Relaxed surfaces of La8PdTa7O31F (P1)

Miller indices refer to the conventional cell with roughly a = 11.2 Å, b = 7.4 Å, c = 7.8 Å, alpha = 90.0°, beta = 90.0°, gamma = 90.0°. A slab's termination, or an adsorbate's site, needn't be the most stable one. Unless it was free, the lattice is the bulk crystal's, which may come from another functional.

A (001) slab (2 F, 16 La, 62 O, 2 Pd and 14 Ta atoms), relaxed in r2SCAN with the first 41 atoms held:
96
Lattice="7.4417 0 0 -0.0657 11.2608 0 0 0 29.97" pbc="T T F"
O 7.033 8.314 12.003
Ta 3.752 2.873 12.114
Ta 7.414 2.861 12.122
O 3.249 4.772 12.146
La 5.61 6.011 12.062
O 4.11 8.337 12.097
La 1.82 11.141 12.056
O 0.472 4.777 12.152
O 1.861 2.301 12.372
O 1.83 7.955 13.646
Ta 7.37 8.507 13.914
O 0.405 10.421 13.897
O 3.216 10.464 13.92
La 5.548 0.392 14.016
O 4.09 2.682 14.019
O 7.067 2.705 14.021
La 1.887 5.567 14.005
Pd 3.712 8.515 13.974
O 4.178 6.585 14.111
O 6.933 6.615 14.107
O 5.55 9.168 14.311
O 1.858 2.098 15.659
O 0.503 4.646 15.847
O 3.222 4.641 15.848
La 5.551 5.753 15.941
O 0.345 8.565 15.937
La 1.774 10.867 15.928
Ta 0.027 2.768 16.027
Ta 3.687 2.751 16.037
F 3.279 8.561 15.962
O 6.974 0.848 16.073
O 4.195 0.854 16.099
O 5.579 3.32 16.286
O 5.529 8.918 17.579
O 4.175 6.497 17.819
O 6.949 6.47 17.807
Ta -0.003 8.375 17.831
La 5.615 0.1 17.919
O 0.379 2.933 17.937
O 3.338 2.942 17.939
La 1.849 5.175 17.93
O 4.109 4.352 7.527
O 7.033 4.354 7.516
O 1.851 2.729 7.697
La 5.569 6.015 8.036
O 3.733 0.785 8.094
O 7.412 0.79 8.084
F 3.349 8.43 8.184
O 0.383 8.531 8.151
La 1.744 10.551 8.173
Ta 0.021 2.721 8.34
Ta 3.68 2.708 8.343
O 5.575 2.443 8.897
O 5.529 8.864 9.702
La 5.586 0.155 9.813
O 4.15 6.43 9.934
O 6.977 6.393 9.898
Ta -0.001 8.358 9.974
O 3.217 3.15 10.088
O 0.487 3.153 10.086
O 3.18 10.2 10.14
La 1.847 5.279 10.242
O 0.473 10.249 10.171
Ta 3.702 8.348 10.264
O 1.847 7.723 10.434
O 4.202 1.036 11.721
O 6.95 1.035 11.742
O 5.583 3.536 11.737
O 3.171 10.229 18.039
O 0.468 10.263 18.035
Ta 3.708 8.352 18.188
O 1.817 7.721 18.26
O 5.58 3.595 19.603
O 4.248 0.984 19.747
O 6.939 1.014 19.711
O 4.166 8.21 19.914
O 7.013 8.361 19.868
La 1.822 11.189 19.933
Ta 7.406 2.905 20.036
O 0.505 4.837 20.024
La 5.544 6.04 20.009
Ta 3.775 2.895 20.087
O 1.873 2.33 20.208
O 3.242 4.834 20.151
O 0.284 10.461 21.605
La 5.661 0.592 21.727
Ta 7.234 8.605 21.72
O 4.177 2.547 21.842
O 7.045 2.607 21.813
La 1.717 5.733 21.81
O 3.395 10.355 21.754
O 6.997 6.654 21.92
O 3.928 6.867 22.11
O 1.647 8.122 22.24
Pd 3.623 8.656 22.409
O 5.607 9.163 22.554

A (100) slab (1 F, 8 La, 31 O, 1 Pd and 7 Ta atoms), relaxed in r2SCAN with the first 14 atoms held:
48
Lattice="7.4417 0 0 0.0119 7.8389 0 0 0 26.7143" pbc="T T F"
O 1.912 4.597 11.288
O 4.269 0.835 12.403
O 6.998 0.864 12.407
O 4.249 5.038 12.532
O 7.028 5.012 12.538
La 5.602 2.955 12.995
La 5.669 6.859 13.286
La 1.939 0.996 13.507
La 1.894 4.868 13.781
O 0.525 2.837 14.227
O 3.336 2.86 14.184
O 3.302 6.949 14.422
O 0.58 6.976 14.385
O 5.67 3.251 15.48
La 1.921 6.876 8.509
O 0.558 1.013 8.633
O 3.274 1.026 8.631
O 0.571 4.896 8.737
O 3.259 4.878 8.743
La 1.905 2.945 8.811
O 5.637 0.542 10.014
O 5.636 5.386 10.242
Ta 3.863 0.971 10.497
Ta 7.411 0.971 10.509
O 7.209 2.968 10.546
O 0.523 6.887 10.51
O 3.315 6.889 10.491
O 4.078 2.965 10.585
Ta 0.01 4.968 10.608
Ta 3.815 4.971 10.616
O 1.917 1.383 11.023
O 5.623 6.42 15.769
Pd 3.834 2.846 16.116
O 4.343 1.014 16.202
Ta 0.216 2.804 16.182
O 0.397 4.848 16.187
F 3.41 4.873 16.202
O 7.083 0.918 16.309
Ta 0.171 6.807 16.296
Ta 3.755 7.081 16.283
O 1.98 2.429 16.537
O 1.951 7.242 16.787
La 5.596 4.804 17.84
O 7.028 2.95 18.042
O 4.3 2.87 18.075
O 4.308 6.825 18.115
O 6.999 6.759 18.136
La 5.724 0.996 18.321

A (01-1) slab (2 F, 16 La, 62 O, 2 Pd and 14 Ta atoms), relaxed in r2SCAN with the first 40 atoms held:
96
Lattice="10.8169 0 0 0.0479 11.2609 0 0 0 25.6316" pbc="T T F"
Ta 2.011 2.903 10.658
La 9.912 0.403 10.786
Ta 7.181 2.763 10.826
La 4.627 5.26 10.816
O 4.381 7.753 11.003
O 9.777 9.173 10.996
O 7.497 0.851 11.192
O 2.121 4.774 11.205
F 0.157 2.713 11.844
O 5.564 2.961 11.898
O 0.036 6.634 11.865
O 5.448 10.295 11.856
Ta 5.914 8.416 12.069
Ta 0.495 8.524 12.063
La 8.598 5.709 12.17
La 3.188 11.175 12.152
O 2.879 2.358 12.361
O 8.297 3.322 12.387
O 6.279 6.501 12.419
O 0.89 10.422 12.38
O 9.451 0.817 13.213
O 4.024 4.809 13.223
O 1.978 7.96 13.265
O 7.397 8.98 13.263
La 7.138 0.141 13.488
Pd 9.832 2.767 13.527
La 1.708 5.528 13.493
Ta 4.379 2.906 13.569
O 4.72 8.348 13.75
O 10.126 8.6 13.746
O 4.847 1.02 13.772
O 10.253 4.698 13.762
O 8.189 6.514 14.435
O 2.786 10.436 14.412
O 0.526 2.118 14.63
O 5.914 3.549 14.662
La 5.727 6.111 14.829
Ta 8.513 8.414 14.814
Ta 3.093 8.518 14.811
La 0.313 10.895 14.794
O 4.037 1.586 7.087
O 9.329 4.221 7.295
O 0.08 1.434 7.575
Pd 5.124 2.753 7.895
O 7.805 7.82 7.854
O 2.397 9.318 7.879
La 2.225 0.228 8.119
La 7.608 5.672 8.128
O 5.372 4.545 8.171
Ta 10.171 2.942 8.308
O 10.566 8.161 8.465
O 5.124 8.841 8.493
O 3.09 6.647 9.01
O 6.365 2.019 9.149
O 8.562 10.403 9.062
O 0.773 3.783 9.197
Ta 3.471 8.531 9.223
Ta 8.937 8.489 9.217
La 0.838 6.355 9.498
La 6.254 10.611 9.502
O 9.009 2.509 9.713
O 3.518 2.933 9.705
O 9.003 6.502 9.863
O 3.601 10.54 9.899
O 1.36 1.12 10.2
O 7.014 4.602 10.273
O 1.691 8.413 10.596
O 7.09 8.558 10.588
O 3.215 2.748 15.079
O 8.653 2.82 15.1
O 3.41 6.757 15.513
O 8.8 10.187 15.514
O 6.652 0.81 15.807
O 1.337 4.853 15.803
La 4.019 0.688 16.038
La 9.582 4.982 16.049
O 6.769 8.154 16.008
O 1.375 8.798 15.998
Ta 7.046 2.838 16.228
Ta 1.382 2.83 16.396
O 9.567 7.556 16.425
O 4.137 9.394 16.433
O 1.742 0.914 16.541
O 7.265 4.703 16.568
F 5.246 2.615 17.113
O 10.591 3.183 17.186
Ta 0.156 8.372 17.362
Ta 5.539 8.566 17.367
La 2.74 5.645 17.609
La 8.135 11.217 17.62
O 7.862 2.129 17.773
O 2.561 3.472 17.753
O 4.85 7.017 18.042
O 10.248 9.887 18.08
O 0.964 7.079 18.383
O 6.347 9.833 18.421

A (010) slab (2 F, 16 La, 62 O, 2 Pd and 14 Ta atoms), relaxed in r2SCAN with the first 40 atoms held:
96
Lattice="7.8389 0 0 0.0038 11.261 0 0 0 30.5512" pbc="T T F"
O 6.962 1.093 12.922
O 4.802 6.678 12.933
O 2.873 0.856 12.964
F 4.915 2.758 13.013
O 1.1 6.549 12.966
O 6.894 8.377 13.036
Pd 2.928 2.808 13.448
Ta 7.075 2.955 13.426
Ta 4.993 8.571 13.387
Ta 1.069 8.45 13.458
O 1.052 2.988 13.848
O 2.975 8.642 13.792
O 3.066 4.74 13.903
O 6.774 4.827 13.893
O 0.853 10.342 13.91
O 5.056 10.47 13.884
La 2.975 10.941 15.237
O 3.267 2.165 15.29
O 6.535 2.414 15.262
La 1.019 5.323 15.334
La 4.898 5.58 15.268
O 0.706 7.815 15.293
O 5.244 8.012 15.281
La 6.879 11.233 15.296
O 0.886 10.361 16.639
O 3.066 4.726 16.658
O 6.766 4.87 16.667
O 5.034 10.492 16.663
O 0.962 3.028 16.771
O 2.982 8.637 16.769
Ta 2.873 2.836 17.106
Ta 1.083 8.484 17.12
Ta 6.791 2.968 17.168
Ta 4.988 8.575 17.168
O 4.897 2.781 17.521
O 6.899 8.412 17.518
O 2.856 0.926 17.595
O 6.996 1.084 17.643
O 1.113 6.571 17.63
O 4.808 6.701 17.655
O 0.848 7.513 7.845
O 6.739 1.869 7.868
La 0.972 5.239 8.099
La 6.865 10.849 8.114
O 5.206 9.294 8.297
O 2.715 3.75 8.448
O 6.965 4.427 9.045
O 0.886 10.098 9.15
Ta 6.756 2.631 9.572
O 3.006 8.094 9.629
Ta 1.063 8.248 9.558
Ta 4.936 8.245 9.82
O 0.882 2.252 9.894
Ta 2.837 2.566 9.889
O 4.852 2.567 10.03
O 6.936 8.084 10.067
O 6.693 0.542 10.191
O 3 0.699 10.165
O 1.106 6.215 10.183
O 4.922 6.386 10.209
La 0.975 0.065 11.431
O 2.696 3.487 11.544
La 6.908 5.963 11.547
O 4.734 9.233 11.463
O 7.002 3.476 11.577
O 1.301 8.915 11.559
La 4.887 0.467 11.726
La 2.975 5.873 11.675
La 0.999 0.297 18.888
La 6.874 6.19 18.853
La 4.886 0.288 19.003
O 2.553 3.307 18.974
O 4.761 9.161 19.012
O 7.125 3.623 19.11
O 1.233 9.169 19.054
La 2.961 5.743 19.19
O 2.85 0.64 20.369
O 6.861 0.908 20.382
F 4.901 2.608 20.362
O 5.094 6.237 20.396
O 0.894 6.413 20.432
O 6.918 8.31 20.623
O 3.033 7.903 20.679
Ta 7.109 2.719 20.795
Ta 1.091 8.279 20.752
Pd 2.931 2.631 20.857
Ta 4.992 8.303 21.049
O 1.057 2.56 21.18
O 3.041 4.525 21.308
O 4.772 10.115 21.536
O 6.476 3.684 22.239
O 1.287 9.488 22.154
La 4.775 5.2 22.464
La 3.014 11.093 22.537
O 3.351 2.027 22.668
O 4.963 7.521 22.73
